Relaxed structures: MoTeS on Mo0.25W0.75S2

In the stack, the two sheets are strained by up to about 3% to share a cell.

The stack (Mo17S45Te13W12), relaxed in r2SCAN+rVV10:
87
Lattice="12.3982 0 0 -6.1991 10.7372 0 0 0 23.8382" pbc="T T F"
S 0.001 1.791 6.971
S 3.101 1.789 6.976
S 6.199 1.791 6.975
S 9.298 1.791 6.974
S -1.548 4.475 6.973
S 1.55 4.474 6.974
S 4.65 4.473 6.976
S 7.748 4.474 6.975
S -3.099 7.159 6.975
S 0 7.159 6.978
S 3.099 7.159 6.975
S 6.199 7.157 6.977
S -4.648 9.84 6.973
S -1.55 9.841 6.975
S 1.549 9.842 6.974
S 4.647 9.841 6.971
Mo 6.198 0.001 8.562
W -1.543 2.688 8.559
W 1.547 2.685 8.562
W 4.654 2.686 8.566
W 7.745 2.689 8.564
Mo -3.098 5.369 8.561
W 0.002 5.364 8.564
Mo 3.1 5.369 8.563
W 6.199 5.364 8.566
W -4.646 8.053 8.564
W -1.554 8.055 8.566
W 1.553 8.057 8.565
W 4.643 8.055 8.563
W -3.1 10.73 8.564
W 3.098 10.734 8.56
Mo 6.198 10.736 8.554
S 0.001 1.786 10.139
S 3.099 1.783 10.149
S 9.303 1.794 10.142
S -1.544 4.473 10.148
S -4.655 9.839 10.146
S 1.548 9.849 10.15
S 4.646 9.846 10.141
S 6.201 1.791 10.153
S 1.554 4.47 10.15
S 4.649 4.473 10.156
S 7.753 4.476 10.153
S -3.1 7.156 10.154
S 0.002 7.159 10.154
S 3.096 7.161 10.152
S 6.194 7.159 10.151
S -1.552 9.841 10.155
S 5.556 0.445 13.504
S 8.888 1.267 13.512
S -0.168 2.1 13.516
S 3.171 2.928 13.507
S 6.507 3.748 13.503
S -2.558 4.575 13.507
S 0.783 5.404 13.505
S 4.127 6.225 13.504
S 7.466 7.052 13.506
S -1.597 7.879 13.502
S 1.742 8.698 13.505
S 5.084 9.527 13.513
S -3.977 10.362 13.509
Mo 3.649 0.997 14.949
Mo 6.984 1.822 14.95
Mo 1.264 3.476 14.95
Mo 4.602 4.3 14.95
Mo 7.938 5.125 14.95
Mo -1.122 5.952 14.948
Mo 2.218 6.777 14.949
Mo -3.504 8.43 14.948
Mo -0.167 9.255 14.947
Mo 3.171 10.079 14.949
Mo 0.311 0.17 14.95
Mo 10.322 2.648 14.95
Mo 5.557 7.602 14.95
Te 5.555 0.445 16.805
Te 8.893 1.271 16.806
Te -0.167 2.098 16.807
Te 3.171 2.923 16.806
Te 6.509 3.749 16.806
Te -2.551 4.575 16.806
Te 0.787 5.401 16.806
Te 4.125 6.227 16.806
Te 7.463 7.053 16.806
Te -1.597 7.879 16.805
Te 1.741 8.704 16.805
Te 5.079 9.531 16.807
Te -3.982 10.357 16.806
